Relaxed surfaces of Y4SnN3 (P63/mmc)

Miller indices refer to the conventional cell with roughly a = 3.5 Å, c = 26.5 Å. A slab's termination, or an adsorbate's site, needn't be the most stable one. Unless it was free, the lattice is the bulk crystal's, which may come from another functional.

A (10-17) slab (30 N, 10 Sn and 40 Y atoms), relaxed in r2SCAN with the first 26 atoms held:
80
Lattice="3.5056 0 0 1.7528 33.9861 0 0 0 26.9494" pbc="T T F"
N 3.506 17.659 11.425
Y 1.753 19.246 11.4
N 3.506 27.309 11.377
Y 1.753 32.52 11.662
Sn 3.506 21.851 12.191
Y 3.506 25.089 12.192
N 1.753 30.189 12.388
Y 1.753 1.304 12.585
Sn 1.753 4.542 12.586
Y 1.753 27.859 13.115
Y 3.506 7.147 13.376
N 1.753 8.734 13.351
N 3.506 33.07 13.4
Y 3.506 10.549 13.51
N 1.753 12.247 13.573
Y 3.506 13.945 13.636
N 1.753 25.41 13.746
N 1.753 15.76 13.795
Y 3.506 17.348 13.77
Y 3.506 30.621 14.031
Sn 1.753 19.953 14.56
Y 1.753 23.191 14.561
N 3.506 28.291 14.758
Sn 3.506 2.643 14.955
Y 1.753 33.391 14.954
Y 3.506 25.961 15.484
Y 1.753 4.792 7.726
Sn 1.753 8.089 7.849
N 1.753 33.579 8.01
Y 1.753 31.538 8.539
Y 3.506 10.99 8.622
N 1.753 12.515 8.743
Y 1.753 0.444 8.945
N 1.753 3.005 8.869
Y 3.506 14.305 8.888
N 1.753 16.03 8.96
Y 3.506 17.639 9.036
Y 3.506 21.074 9.021
N 1.753 19.552 9.111
N 1.753 29.171 9.339
Sn 1.753 23.724 9.697
Y 1.753 27.091 9.794
Sn 3.506 6.5 10.029
N 3.506 31.979 10.043
Y 3.506 3.153 10.201
Y 3.506 29.705 10.722
Y 1.753 9.061 10.99
N 3.506 10.64 10.954
N 3.506 0.995 11.176
Y 1.753 12.428 11.156
N 3.506 14.13 11.197
Y 1.753 15.828 11.341
Y 1.753 5.25 15.707
N 3.506 6.868 15.764
Y 1.753 8.671 15.816
N 1.753 31.204 15.847
N 3.506 10.376 15.958
Y 1.753 12.072 15.996
N 3.506 13.866 16.203
Y 1.753 15.441 16.162
N 3.506 23.567 16.211
Y 1.753 28.766 16.365
Y 3.506 21.237 16.915
Sn 3.506 17.996 17.152
N 1.753 26.483 17.215
Y 3.506 31.373 17.382
Sn 1.753 0.738 17.475
N 3.506 29.205 17.846
Y 1.753 23.936 17.851
N 1.753 4.939 18.013
Y 3.506 3.42 18.1
Y 3.506 6.851 18.108
N 1.753 8.476 18.194
N 1.753 21.61 18.247
Y 3.506 10.193 18.268
N 1.753 11.996 18.412
Y 3.506 13.516 18.534
Y 3.506 27.135 18.609
Sn 1.753 16.45 19.315
Y 1.753 19.773 19.434

A (10-12) slab (24 N, 8 Sn and 32 Y atoms), relaxed in r2SCAN with the first 42 atoms held:
64
Lattice="3.5056 0 0 0 27.2083 0 0 0 31.9283" pbc="T T F"
Sn 1.753 18.261 12.018
Y 1.753 10.016 12.207
Y 0 15.571 12.441
Y 0 26.28 12.816
N 0 8.312 12.855
N 1.753 14.153 13.154
Y 1.753 23.394 13.193
Y 1.753 6.894 13.569
Y 0 20.499 13.569
Y 0 12.45 13.803
Sn 0 4.205 13.991
N 1.753 0.323 14.141
N 1.753 10.894 14.484
N 0 24.498 14.484
N 1.753 21.465 14.828
Sn 0 17.583 14.978
Y 0 9.338 15.166
Y 0 1.29 15.4
Y 1.753 14.894 15.4
N 1.753 7.635 15.815
Y 1.753 25.602 15.775
N 0 13.476 16.114
Y 0 22.717 16.153
Y 0 6.217 16.528
Y 1.753 19.821 16.528
Y 1.753 11.773 16.762
Sn 1.753 3.527 16.951
N 0 26.854 17.1
N 0 10.217 17.444
N 1.753 23.821 17.444
N 0 20.787 17.788
Sn 1.753 16.906 17.937
Y 1.753 8.661 18.126
Y 1.753 0.612 18.36
Y 0 14.216 18.36
Y 0 24.925 18.735
N 0 6.957 18.774
N 1.753 12.798 19.073
Y 1.753 22.039 19.112
Y 1.753 5.539 19.488
Y 0 11.095 19.721
Sn 0 2.85 19.91
Y 0 21.97 7.754
Sn 0 18.936 8.771
N 1.753 22.758 8.919
Y 1.753 16.26 9.489
N 0 14.908 10.231
Y 0 24.008 10.372
Y 1.753 21.088 10.582
Y 1.753 13.142 10.962
N 0 11.631 11.582
N 1.753 25.09 11.565
N 0 22.17 11.836
N 1.753 26.149 20.093
N 1.753 9.479 20.346
N 0 23.229 20.363
Y 0 7.968 20.966
Y 0 0.023 21.346
Y 1.753 24.311 21.556
N 1.753 6.203 21.698
Y 0 4.85 22.439
N 0 25.561 23.01
Sn 1.753 2.175 23.158
Y 1.753 26.349 24.174

A (0001) slab (6 N, 2 Sn and 8 Y atoms), relaxed in r2SCAN with the first 9 atoms held:
16
Lattice="3.5056 0 0 -1.7528 3.036 0 0 0 39.2948" pbc="T T F"
Y 1.753 1.012 12.916
N 0 0 14.281
Y 0 2.024 15.645
N 1.753 1.012 17.161
Y 0 0 18.384
Sn 0 2.024 20.911
Y 0 0 23.438
N 1.753 1.012 24.661
Y 0 2.024 26.177
Sn 1.753 1.012 7.475
Y 0 0 10.16
N 0 2.024 11.423
N 0 0 27.519
Y 1.753 1.012 28.902
N 0 2.024 30.405
Y 0 0 31.648

A (10-16) slab (30 N, 10 Sn and 40 Y atoms), relaxed in r2SCAN:
80
Lattice="3.5056 0 0 0 32.1751 0 0 0 27.102" pbc="T T F"
Y 1.753 0.306 7.829
Sn 0 6.478 8.082
Y 0 3.288 8.177
N 0 27.415 8.211
Y 1.753 19.319 8.312
N 0 17.832 8.577
Y 1.753 9.36 8.68
N 0 10.879 8.717
N 0 14.358 8.713
Y 1.753 15.963 8.667
Y 0 25.44 8.699
Y 1.753 12.661 8.75
Sn 0 22.002 8.807
N 1.753 30.706 8.935
Y 1.753 28.327 9.133
N 0 1.265 9.338
N 1.753 25.741 10.25
Y 0 31.007 10.315
Sn 1.753 4.989 10.375
Y 1.753 1.764 10.868
Y 0 17.746 10.922
N 1.753 9.162 11.032
N 1.753 16.144 11.023
Y 0 10.957 11.133
N 1.753 12.646 11.071
Y 0 14.35 11.11
Y 1.753 23.629 11.13
Y 0 7.597 11.159
Sn 1.753 20.42 11.279
N 0 28.827 11.264
Y 0 26.55 11.85
N 1.753 31.817 12.019
N 0 24.012 12.635
Y 1.753 29.299 12.73
Sn 0 3.207 13.139
Y 0 0.026 13.481
N 0 7.425 13.528
Y 1.753 12.634 13.532
Y 1.753 16.045 13.478
Y 1.753 5.818 13.624
Y 1.753 9.229 13.57
N 0 10.931 13.551
N 0 14.437 13.574
Y 0 21.836 13.621
N 1.753 27.019 13.551
Sn 0 18.655 13.963
Y 1.753 24.738 14.372
N 0 30.026 14.467
N 1.753 22.221 15.083
Y 0 27.487 15.252
Sn 1.753 1.443 15.823
N 0 25.21 15.838
Y 0 14.266 15.943
Y 0 7.513 15.992
N 1.753 9.216 16.031
Y 0 10.906 15.969
Y 1.753 30.408 15.972
N 1.753 5.719 16.079
N 1.753 12.701 16.07
Y 0 4.117 16.18
Y 1.753 20.098 16.234
Sn 1.753 16.873 16.727
Y 0 23.03 16.787
N 1.753 28.297 16.852
N 0 20.598 17.764
Y 1.753 25.71 17.969
N 1.753 23.331 18.167
Sn 0 32.035 18.295
Y 1.753 5.9 18.435
N 0 7.505 18.389
Y 1.753 9.201 18.352
N 0 10.983 18.385
Y 1.753 12.503 18.422
Y 0 28.598 18.403
N 0 4.03 18.525
Y 1.753 2.543 18.79
Y 0 18.574 18.925
N 0 26.622 18.891
Sn 0 15.385 19.02
Y 1.753 21.557 19.273

A (10-17) slab (30 N, 10 Sn and 40 Y atoms), relaxed in r2SCAN with the first 30 atoms held:
80
Lattice="3.5056 0 0 1.7528 33.9861 0 0 0 26.6172" pbc="T T F"
N 1.753 23.578 11.228
Y 3.506 31.641 11.205
Y 1.753 1.058 11.338
N 3.506 2.755 11.401
Y 1.753 4.453 11.465
N 3.506 6.268 11.623
Y 1.753 7.856 11.598
N 3.506 15.918 11.574
Y 1.753 21.129 11.86
Sn 3.506 10.461 12.388
Y 3.506 13.699 12.389
N 1.753 18.799 12.586
Y 3.506 23.899 12.782
Sn 3.506 27.137 12.783
Y 1.753 16.469 13.312
N 3.506 31.33 13.549
N 3.506 21.68 13.597
Y 1.753 29.742 13.574
Y 1.753 33.145 13.707
N 1.753 0.857 13.77
Y 3.506 2.554 13.834
N 1.753 14.02 13.944
N 1.753 4.37 13.992
Y 3.506 5.957 13.967
Y 3.506 19.231 14.229
Sn 1.753 8.562 14.758
Y 1.753 11.8 14.758
N 3.506 16.901 14.955
Y 1.753 22.001 15.152
Sn 1.753 25.239 15.152
Sn 3.506 13.99 7.631
Y 3.506 17.225 7.715
Y 3.506 27.444 7.907
Sn 3.506 30.715 8.038
N 1.753 22.365 8.23
Y 1.753 20.347 8.625
Y 1.753 33.583 8.827
N 1.753 1.139 8.935
Y 3.506 2.913 9.059
N 1.753 4.653 9.131
N 1.753 17.643 9.089
N 3.506 25.683 9.073
Y 3.506 6.273 9.206
Y 3.506 9.688 9.184
Y 3.506 23.185 9.19
N 1.753 8.167 9.296
Sn 1.753 12.339 9.837
Y 1.753 15.509 10.058
N 3.506 20.551 10.235
Sn 1.753 29.124 10.21
Y 1.753 25.811 10.401
Y 3.506 18.333 10.954
N 1.753 33.236 11.15
Y 3.506 14.605 15.658
Y 3.506 27.833 15.899
N 1.753 19.827 16.033
N 1.753 29.451 15.955
Y 3.506 31.246 16.005
N 1.753 32.946 16.146
Y 1.753 0.658 16.17
Y 1.753 4.063 16.345
N 3.506 12.314 16.307
N 3.506 2.438 16.411
Y 1.753 17.434 16.54
Sn 3.506 6.657 17.142
Y 3.506 9.78 17.513
N 1.753 15.2 17.458
Y 3.506 20.041 17.563
Sn 3.506 23.355 17.656
Y 1.753 12.661 17.934
N 3.506 17.894 18.032
N 3.506 27.531 18.209
Y 1.753 26.008 18.297
Y 1.753 29.415 18.299
N 1.753 10.623 18.381
N 3.506 31.052 18.384
Y 1.753 32.732 18.451
N 1.753 0.571 18.596
Y 3.506 2.035 18.687
Y 3.506 15.879 18.814

A (10-18) slab (30 N, 10 Sn and 40 Y atoms), relaxed in r2SCAN with the first 28 atoms held:
80
Lattice="3.5056 0 0 0 35.9627 0 0 0 26.4949" pbc="T T F"
N 0 22.903 11.461
N 1.753 30.569 11.62
Sn 0 17.404 11.914
Y 0 2.653 12.128
Y 0 20.634 12.128
Y 1.753 28.084 12.089
N 1.753 4.238 12.208
Y 0 6.04 12.485
N 1.753 7.73 12.66
N 1.753 25.711 12.66
Y 0 9.419 12.835
N 1.753 11.221 13.113
Y 0 12.806 13.192
Y 1.753 23.338 13.231
Y 0 30.787 13.192
Sn 0 34.018 13.406
N 1.753 20.853 13.7
N 0 28.519 13.859
Sn 1.753 15.353 14.153
Y 0 26.034 14.328
Y 1.753 0.603 14.367
N 0 2.188 14.447
Y 1.753 18.584 14.367
Y 1.753 3.989 14.724
N 0 5.679 14.899
N 0 23.661 14.899
Y 1.753 7.369 15.074
N 0 9.17 15.352
Y 0 6.874 7.66
N 1.753 8.334 7.87
Y 0 10.134 8.133
N 1.753 11.813 8.31
Y 0 13.435 8.502
N 1.753 29.373 8.501
Y 0 34.617 8.567
N 1.753 15.315 8.716
Y 0 16.839 8.723
Sn 0 1.934 8.905
Y 1.753 27.316 8.901
N 1.753 24.887 9.549
Y 0 30.172 9.506
Sn 1.753 19.438 9.553
N 0 32.759 9.574
Y 1.753 4.644 9.848
N 0 6.276 9.904
Y 1.753 22.786 9.867
Y 1.753 8.064 10.274
N 0 9.763 10.415
N 0 27.644 10.436
Y 1.753 11.455 10.669
N 0 13.249 10.839
Y 1.753 32.803 10.912
Sn 1.753 0.173 11.002
Y 1.753 14.859 10.998
Y 0 25.338 10.955
Y 1.753 10.736 15.44
Y 0 21.259 15.482
Y 1.753 28.719 15.498
N 0 18.842 16.041
Sn 1.753 31.879 15.984
N 1.753 26.46 16.19
Y 1.753 24.02 16.537
N 1.753 0.137 16.63
Sn 0 13.22 16.601
Y 0 16.47 16.587
Y 0 34.567 16.636
Y 0 2.026 16.855
N 1.753 3.641 17.042
Y 0 5.37 17.224
N 1.753 21.676 17.237
N 1.753 7.147 17.469
Y 0 8.67 17.677
Y 1.753 19.096 17.709
Y 0 26.56 17.732
N 1.753 16.749 17.942
N 0 24.355 18.042
Sn 0 29.971 18.015
Sn 1.753 11.527 18.657
Y 0 22.242 18.668
Y 1.753 14.835 19

A (10-19) slab (30 N, 10 Sn and 40 Y atoms), relaxed in r2SCAN with the first 28 atoms held:
80
Lattice="3.5056 0 0 1.7528 38.0789 0 0 0 25.6452" pbc="T T F"
Sn 3.506 6.071 10.998
Y 3.506 28.686 11.049
N 3.506 0.554 11.126
Y 3.506 17.448 11.096
Y 1.753 36.125 11.448
N 1.753 19.23 11.479
Y 3.506 20.808 11.652
N 1.753 33.722 11.879
Y 1.753 8.557 12.107
N 3.506 10.135 12.279
Y 1.753 31.319 12.31
N 1.753 28.811 12.632
Y 1.753 0.679 12.709
Y 1.753 11.917 12.662
Sn 1.753 23.295 12.76
N 3.506 13.593 12.936
Sn 1.753 3.892 13.113
Y 1.753 15.27 13.211
Y 1.753 26.507 13.164
N 3.506 36.454 13.241
N 3.506 17.052 13.593
Y 3.506 33.946 13.563
Y 1.753 18.63 13.766
N 3.506 31.544 13.994
Y 3.506 6.379 14.221
N 1.753 7.956 14.394
Y 3.506 29.141 14.424
N 3.506 26.633 14.746
Y 1.753 13.032 7.889
N 1.753 37.608 7.941
N 3.506 14.487 8.175
Y 1.753 35.531 8.222
Y 1.753 4.801 8.378
Y 1.753 16.258 8.528
Sn 1.753 27.352 8.493
N 1.753 33.046 8.721
N 3.506 17.948 8.808
Sn 1.753 8.013 8.904
Y 1.753 30.921 8.898
Y 1.753 0.274 8.985
Y 1.753 19.556 9.089
N 1.753 2.857 9.215
N 3.506 21.412 9.419
Y 1.753 22.949 9.493
N 3.506 35.766 9.768
Y 3.506 10.685 9.945
N 1.753 12.309 10.093
Y 3.506 33.425 10.143
Y 3.506 2.808 10.55
Sn 3.506 25.5 10.478
N 3.506 30.942 10.454
Y 3.506 14.074 10.565
N 1.753 15.768 10.792
Y 3.506 9.759 14.7
Y 1.753 36.556 14.89
N 1.753 11.431 15.049
Sn 3.506 21.033 15.056
Y 3.506 24.26 15.233
Y 3.506 13.125 15.297
N 1.753 34.261 15.449
Sn 3.506 1.601 15.566
Y 1.753 31.811 15.657
N 1.753 14.893 15.773
Y 3.506 16.512 15.933
N 1.753 29.422 16.193
Y 1.753 4.25 16.37
N 3.506 5.778 16.453
Y 1.753 26.819 16.509
N 1.753 24.471 16.599
Y 1.753 7.654 16.762
N 3.506 9.254 17.025
Sn 1.753 19.209 17.036
Y 3.506 34.271 16.994
N 3.506 32.047 17.174
Y 1.753 10.93 17.307
Y 1.753 22.495 17.549
Sn 3.506 37.657 17.478
N 3.506 12.701 17.677
Y 3.506 29.894 17.666
Y 1.753 14.153 17.979

A (10-13) slab (24 N, 8 Sn and 32 Y atoms), relaxed in r2SCAN with the first 32 atoms held:
64
Lattice="3.5056 0 0 1.7528 28.0424 0 0 0 29.5184" pbc="T T F"
Y 1.753 5.703 11.957
Sn 3.506 2.984 12.093
N 1.753 12.966 12.311
Y 3.506 11.203 12.776
Y 1.753 27.979 13.187
N 1.753 9.584 13.29
Y 1.753 22.15 13.325
Y 3.506 25.06 13.254
Y 3.506 19.231 13.393
Y 3.506 7.965 13.804
N 1.753 6.202 14.268
Sn 3.506 16.184 14.486
Y 1.753 13.465 14.622
N 1.753 20.059 14.747
N 3.506 23.112 14.725
N 1.753 26.165 14.704
Y 3.506 4.717 14.828
Sn 1.753 1.998 14.965
N 3.506 11.98 15.182
Y 1.753 10.217 15.647
Y 1.753 24.074 16.126
Y 3.506 26.993 16.058
N 3.506 8.598 16.161
Y 3.506 21.164 16.196
Y 1.753 18.245 16.264
Y 1.753 6.979 16.675
N 3.506 5.216 17.14
Sn 1.753 15.198 17.357
Y 3.506 12.479 17.494
N 3.506 19.073 17.618
N 1.753 22.126 17.597
N 3.506 25.179 17.575
Y 3.506 21.221 7.705
Sn 3.506 18.148 8.408
Y 1.753 15.441 8.911
N 1.753 21.844 8.94
N 3.506 14.028 9.514
Y 1.753 12.186 10.047
N 3.506 10.629 10.519
Y 1.753 20.092 10.475
Y 3.506 23.062 10.549
Y 1.753 8.928 11.03
N 3.506 7.258 11.544
Sn 1.753 17.138 11.663
Y 3.506 14.487 11.787
N 3.506 20.984 11.815
N 1.753 23.776 11.797
N 3.506 27.019 12.416
Y 1.753 3.685 17.665
Sn 3.506 1 17.918
N 1.753 10.932 17.907
Y 3.506 9.256 18.418
N 1.753 7.56 18.93
Y 1.753 20.125 18.934
Y 3.506 23.129 18.958
Y 1.753 26.034 18.958
Y 3.506 6.004 19.4
N 1.753 4.167 19.947
N 3.506 21.19 20.389
N 1.753 24.141 20.497
Y 3.506 2.776 20.571
Sn 1.753 0.011 20.935
Y 1.753 22.021 21.624
Y 3.506 24.998 21.801

A (10-13) slab (36 N, 12 Sn and 48 Y atoms), relaxed in r2SCAN with the first 32 atoms held:
96
Lattice="3.5056 0 0 1.7528 28.0424 0 0 0 35.2611" pbc="T T F"
Y 3.506 4.717 14.828
Sn 1.753 1.998 14.965
N 3.506 11.98 15.182
Y 1.753 10.217 15.647
Y 1.753 24.074 16.126
Y 3.506 26.993 16.058
N 3.506 8.598 16.161
Y 3.506 21.164 16.196
Y 1.753 18.245 16.264
Y 1.753 6.979 16.675
N 3.506 5.216 17.14
Sn 1.753 15.198 17.357
Y 3.506 12.479 17.494
N 3.506 19.073 17.618
N 1.753 22.126 17.597
N 3.506 25.179 17.575
Y 1.753 3.731 17.7
Sn 3.506 1.012 17.836
N 1.753 10.993 18.054
Y 3.506 9.231 18.518
Y 1.753 26.007 18.929
N 1.753 7.612 19.032
Y 3.506 23.088 18.997
Y 3.506 17.259 19.135
Y 1.753 20.178 19.068
Y 3.506 5.993 19.546
N 1.753 4.23 20.011
Sn 3.506 14.212 20.229
Y 1.753 11.493 20.365
N 1.753 24.193 20.447
N 1.753 18.087 20.49
N 3.506 21.14 20.468
Y 3.506 21.232 7.739
Sn 3.506 18.149 8.42
Y 1.753 15.454 8.925
N 1.753 21.845 8.98
N 3.506 14.044 9.527
Y 1.753 12.2 10.065
N 3.506 10.659 10.538
Y 1.753 20.069 10.491
Y 3.506 23.023 10.603
Y 1.753 8.999 11.044
N 3.506 7.312 11.527
Sn 1.753 17.126 11.661
Y 3.506 14.484 11.799
N 3.506 20.95 11.843
Y 1.753 5.812 11.911
N 1.753 23.763 11.856
Sn 3.506 3.029 12.106
N 3.506 26.985 12.235
N 1.753 12.955 12.296
Y 3.506 11.235 12.844
Y 1.753 28.019 12.845
Y 3.506 25.116 13.198
N 1.753 9.595 13.287
Y 3.506 19.18 13.397
Y 1.753 22.094 13.387
Y 3.506 7.968 13.828
N 1.753 6.225 14.261
Sn 3.506 16.173 14.508
Y 1.753 13.478 14.651
N 1.753 20.008 14.738
N 3.506 23.005 14.775
N 1.753 26.056 14.829
Y 3.506 2.734 20.545
Sn 1.753 0.032 20.7
N 3.506 10.003 20.937
Y 1.753 8.251 21.368
Y 3.506 25.059 21.789
N 3.506 6.63 21.908
Y 3.506 19.227 21.908
Y 1.753 22.157 21.87
Y 1.753 16.283 22.201
Y 1.753 4.986 22.35
N 3.506 3.263 22.902
Sn 1.753 13.263 23.063
Y 3.506 10.432 23.278
N 3.506 17.348 23.328
N 1.753 20.214 23.334
N 3.506 23.276 23.314
Y 1.753 1.731 23.397
Sn 1.753 27.105 23.583
N 1.753 8.941 23.666
Y 3.506 7.234 24.147
N 1.753 5.58 24.653
Y 1.753 18.343 24.688
Y 3.506 21.267 24.695
Y 1.753 24.155 24.703
Y 3.506 4.033 25.124
N 1.753 2.196 25.672
N 3.506 19.35 26.147
N 1.753 22.268 26.243
Y 3.506 0.799 26.279
Sn 3.506 26.127 26.71
Y 1.753 20.176 27.385
Y 3.506 23.124 27.557

A (10-18) slab (30 N, 10 Sn and 40 Y atoms), relaxed in r2SCAN with the first 28 atoms held:
80
Lattice="3.5056 0 0 0 35.9627 0 0 0 26.3361" pbc="T T F"
N 1.753 15.321 11.382
Y 0 16.907 11.461
Y 1.753 27.438 11.5
Y 0 34.888 11.461
Sn 0 2.156 11.675
N 1.753 24.954 11.969
N 0 32.619 12.128
Sn 1.753 19.454 12.422
Y 1.753 4.703 12.636
Y 1.753 22.685 12.636
Y 0 30.134 12.597
N 0 6.289 12.715
Y 1.753 8.09 12.993
N 0 9.78 13.168
N 0 27.761 13.168
Y 1.753 11.47 13.343
N 0 13.271 13.621
Y 1.753 14.856 13.7
Y 0 25.388 13.739
Y 1.753 32.838 13.7
Sn 1.753 0.106 13.914
N 0 22.903 14.208
N 1.753 30.569 14.367
Sn 0 17.404 14.661
Y 1.753 28.084 14.836
Y 0 2.653 14.875
Y 0 20.634 14.875
N 1.753 4.238 14.954
N 0 0.169 7.851
Sn 1.753 23.418 7.875
Y 1.753 8.931 8.178
Y 1.753 26.631 8.212
Y 0 34.059 8.303
N 0 10.396 8.377
Y 1.753 12.189 8.644
Y 1.753 0.967 8.785
N 0 13.878 8.829
Y 1.753 15.49 8.999
N 0 31.794 9.003
N 0 17.38 9.197
Y 1.753 18.905 9.184
Y 0 29.606 9.222
Sn 1.753 4.104 9.462
N 0 26.938 9.651
Sn 0 21.551 9.935
N 1.753 34.505 9.882
Y 0 6.727 10.37
N 1.753 8.353 10.418
Y 0 24.699 10.41
Y 1.753 32.132 10.375
Y 0 10.124 10.787
N 1.753 11.826 10.929
N 1.753 29.748 10.879
Y 0 13.509 11.18
Y 0 6.051 15.156
N 1.753 7.733 15.407
Y 0 9.436 15.549
N 1.753 25.775 15.457
N 1.753 11.207 15.918
Y 0 30.824 15.926
Y 0 12.833 15.966
Y 1.753 23.391 15.961
Sn 0 33.972 16.401
N 1.753 21.017 16.454
N 0 28.584 16.685
Sn 1.753 15.456 16.875
N 0 2.18 17.139
Y 0 25.916 17.114
Y 1.753 0.655 17.152
Y 1.753 4.07 17.337
N 0 23.728 17.333
N 0 5.682 17.507
Y 1.753 18.593 17.551
Y 1.753 7.371 17.692
N 0 9.164 17.959
Y 0 21.463 18.033
Y 1.753 28.892 18.124
Y 1.753 10.629 18.159
N 0 19.39 18.485
Sn 1.753 32.104 18.461

A (10-14) slab (24 N, 8 Sn and 32 Y atoms), relaxed in r2SCAN with the first 24 atoms held:
64
Lattice="3.5056 0 0 0 29.1701 0 0 0 26.9975" pbc="T T F"
N 1.753 11.727 11.477
Y 0 9.928 11.766
N 0 19.811 11.84
N 1.753 8.266 12.119
N 1.753 22.851 12.119
N 0 25.891 12.398
Y 0 6.604 12.471
N 1.753 4.804 12.76
Sn 1.753 0.552 13.039
Y 0 3.271 13.171
Y 0 17.856 13.171
Y 1.753 20.767 13.391
Y 0 23.67 13.607
Y 1.753 11.996 13.827
Y 1.753 26.581 13.827
Sn 0 14.716 13.959
N 0 10.463 14.238
Y 1.753 8.664 14.527
N 1.753 18.547 14.6
N 0 7.002 14.879
N 0 21.587 14.879
Y 1.753 5.34 15.231
N 1.753 24.627 15.158
N 0 3.54 15.52
Y 0 20.349 7.637
Y 1.753 23.318 8.051
Sn 0 17.268 8.207
Y 1.753 14.505 8.312
N 0 13.055 8.793
N 1.753 21.041 9.003
Y 1.753 11.192 9.153
N 0 23.833 9.307
N 0 9.593 9.464
Y 1.753 7.882 9.797
N 1.753 26.981 9.937
N 0 6.17 10.131
Sn 0 1.867 10.305
Y 1.753 4.632 10.37
Y 1.753 19.081 10.382
Y 0 22.006 10.688
Y 0 27.931 10.687
Y 1.753 25.067 10.817
Y 0 13.308 11.113
Sn 1.753 15.99 11.137
Y 1.753 1.959 15.885
Sn 0 28.447 15.86
Y 0 19.371 16.18
Y 1.753 16.506 16.311
Y 1.753 22.432 16.309
Y 0 10.635 16.628
Y 0 25.356 16.615
Sn 1.753 13.4 16.693
N 1.753 9.098 16.866
N 0 17.456 17.061
Y 0 7.385 17.2
N 1.753 5.674 17.533
N 1.753 20.604 17.69
Y 0 4.075 17.845
N 0 23.396 17.995
N 1.753 2.212 18.204
Y 0 0.763 18.685
Sn 1.753 27.169 18.79
Y 0 21.119 18.947
Y 1.753 24.088 19.36

A (20-23) slab (42 N, 14 Sn and 56 Y atoms), relaxed in r2SCAN with the first 68 atoms held:
112
Lattice="3.5056 0 0 1.7528 53.8206 0 0 0 30.0825" pbc="T T F"
Y 1.753 29.67 12.031
N 3.506 12.042 12.085
N 3.506 36.028 12.096
N 1.753 41.877 12.073
Y 3.506 48.235 12.138
Sn 1.753 18.748 12.209
N 3.506 1.469 12.323
Y 3.506 26.799 12.565
Y 3.506 16.086 12.779
Y 3.506 40.212 12.814
N 3.506 52.279 12.833
Y 1.753 10.526 12.851
Y 1.753 34.652 12.886
Y 1.753 23.939 13.1
N 1.753 49.269 13.343
Y 1.753 2.503 13.527
Sn 3.506 31.99 13.456
N 3.506 8.861 13.592
N 1.753 14.71 13.569
Y 3.506 21.068 13.634
N 1.753 38.696 13.581
Sn 3.506 45.402 13.705
N 1.753 28.122 13.819
Y 1.753 53.453 14.061
Y 3.506 13.045 14.31
N 3.506 25.112 14.329
Y 3.506 37.18 14.347
Y 1.753 42.74 14.275
Y 1.753 7.484 14.382
Y 3.506 50.592 14.596
N 1.753 22.102 14.839
Sn 3.506 4.822 14.952
Y 3.506 29.156 15.023
N 1.753 11.529 15.077
N 1.753 35.514 15.088
N 3.506 41.363 15.065
Y 1.753 47.721 15.13
Sn 3.506 18.235 15.201
N 1.753 0.955 15.315
Y 1.753 26.286 15.557
Y 3.506 10.012 15.843
Y 1.753 15.573 15.771
Y 1.753 39.698 15.806
N 1.753 51.765 15.825
Y 3.506 34.138 15.878
Y 3.506 23.425 16.093
N 3.506 48.755 16.335
Sn 1.753 31.476 16.448
Y 3.506 1.989 16.519
N 1.753 8.347 16.584
N 3.506 14.196 16.562
Y 1.753 20.554 16.626
N 3.506 38.182 16.573
Sn 1.753 44.888 16.698
N 3.506 27.608 16.811
Y 3.506 52.939 17.053
Y 1.753 12.531 17.302
N 1.753 24.598 17.321
Y 1.753 36.666 17.339
Y 3.506 42.226 17.267
Y 3.506 6.971 17.375
Y 1.753 50.078 17.589
N 3.506 21.588 17.831
Sn 1.753 4.309 17.944
Y 1.753 28.642 18.015
N 3.506 11.015 18.069
N 3.506 35.001 18.08
N 1.753 40.849 18.058
Y 3.506 22.126 7.726
Sn 3.506 46.406 7.891
Y 1.753 43.666 8.301
N 1.753 22.962 8.829
Sn 3.506 19.189 9.023
N 3.506 42.414 9.146
Y 1.753 48.867 9.19
Y 1.753 16.582 9.808
Y 1.753 40.716 9.977
Y 3.506 24.4 10.224
N 3.506 49.767 10.377
N 3.506 15.268 10.619
Y 1.753 21.473 10.625
Sn 1.753 45.961 10.573
N 3.506 39.257 10.681
N 1.753 25.325 11.347
Y 3.506 43.322 11.298
Y 1.753 13.552 11.424
N 3.506 28.631 11.395
Y 1.753 37.655 11.428
Y 1.753 51.234 11.69
N 3.506 22.565 11.814
N 3.506 0.396 18.388
Y 3.506 25.805 18.521
Y 1.753 9.527 18.723
Y 3.506 39.226 18.725
N 3.506 51.309 18.768
Y 1.753 33.572 18.861
Y 1.753 22.868 18.951
N 3.506 7.884 19.516
Sn 3.506 30.948 19.541
N 1.753 37.641 19.462
Y 1.753 1.515 19.598
N 1.753 27.016 19.877
Y 1.753 52.376 19.892
N 3.506 24.1 20.211
Y 3.506 36.177 20.17
Y 1.753 6.586 20.33
Sn 3.506 3.962 20.687
N 1.753 34.526 21.003
Y 3.506 28.122 21.093
Y 1.753 25.111 21.317
Y 3.506 33.265 21.843
Sn 1.753 30.595 22.242
